Relaxed crystal structures

ThAsS (P4/nmm), relaxed in rev-vdW-DF2:
{"group": "P4/nmm", "origin": 2, "cell": {"a": 4.011, "c": 8.306}, "sites": [["Th", "2c", 0.25, 0.25, 0.2813], ["As", "2a", 0.75, 0.25, 0], ["S", "2c", 0.25, 0.25, 0.6332]]}

CaAs (P-62m), relaxed in rev-vdW-DF2:
{"group": "P-62m", "cell": {"a": 7.842, "c": 5.852}, "sites": [["Ca", "3f", 0.3185, 0, 0], ["Ca", "3g", 0.6524, 0, 0.5], ["As", "2e", 0, 0, 0.2825], ["As", "4h", "1/3", "2/3", 0.223]]}

SrRu2As2 (I4/mmm), relaxed in rev-vdW-DF2:
{"group": "I4/mmm", "cell": {"a": 4.183, "c": 11.194}, "sites": [["Sr", "2a", 0, 0, 0], ["Ru", "4d", 0, 0.5, 0.25], ["As", "4e", 0, 0, 0.3599]]}

CsRh2As2 (I4/mmm), relaxed in rev-vdW-DF2:
{"group": "I4/mmm", "cell": {"a": 4.012, "c": 14.673}, "sites": [["Cs", "2a", 0, 0, 0], ["Rh", "4d", 0, 0.5, 0.25], ["As", "4e", 0, 0, 0.3442]]}

PaAs2 (P4/nmm), relaxed in rev-vdW-DF2:
{"group": "P4/nmm", "origin": 2, "cell": {"a": 4.002, "c": 8.126}, "sites": [["Pa", "2c", 0.25, 0.25, 0.2803], ["As", "2a", 0.75, 0.25, 0], ["As", "2c", 0.25, 0.25, 0.64]]}

HfAs2 (Pnma), relaxed in rev-vdW-DF2:
{"group": "Pnma", "cell": {"a": 6.801, "b": 3.691, "c": 8.969}, "sites": [["Hf", "4c", 0.2287, 0.25, 0.1623], ["As", "4c", 0.079, 0.25, 0.8529], ["As", "4c", 0.1201, 0.25, 0.4573]]}

LaIr2As2 (P4/nmm), relaxed in rev-vdW-DF2:
{"group": "P4/nmm", "origin": 2, "cell": {"a": 4.31, "c": 10.072}, "sites": [["La", "2c", 0.25, 0.25, 0.2542], ["Ir", "2a", 0.75, 0.25, 0], ["Ir", "2c", 0.25, 0.25, 0.6185], ["As", "2b", 0.75, 0.25, 0.5], ["As", "2c", 0.25, 0.25, 0.8619]]}

ZnSnAs2 (I-42d), relaxed in rev-vdW-DF2:
{"group": "I-42d", "cell": {"a": 5.899, "c": 11.855}, "sites": [["Zn", "4a", 0, 0, 0], ["Sn", "4b", 0, 0, 0.5], ["As", "8d", 0.2252, 0.25, 0.125]]}

HoPtAs (P63/mmc), relaxed in rev-vdW-DF2:
{"group": "P6_3/mmc", "cell": {"a": 4.277, "c": 14.936}, "sites": [["Ho", "2a", 0, 0, 0], ["Ho", "2b", 0, 0, 0.25], ["Pt", "4f", "1/3", "2/3", 0.1375], ["As", "4f", "1/3", "2/3", 0.6146]]}

HfCuSiAs (P4/nmm), relaxed in rev-vdW-DF2:
{"group": "P4/nmm", "origin": 2, "cell": {"a": 3.638, "c": 9.606}, "sites": [["Hf", "2c", 0.25, 0.25, 0.2798], ["Cu", "2a", 0.75, 0.25, 0], ["Si", "2b", 0.75, 0.25, 0.5], ["As", "2c", 0.25, 0.25, 0.818]]}

HfAs (P63/mmc), relaxed in rev-vdW-DF2:
{"group": "P6_3/mmc", "cell": {"a": 3.78, "c": 12.715}, "sites": [["Hf", "4f", "1/3", "2/3", 0.6168], ["As", "2a", 0, 0, 0], ["As", "2c", "1/3", "2/3", 0.25]]}
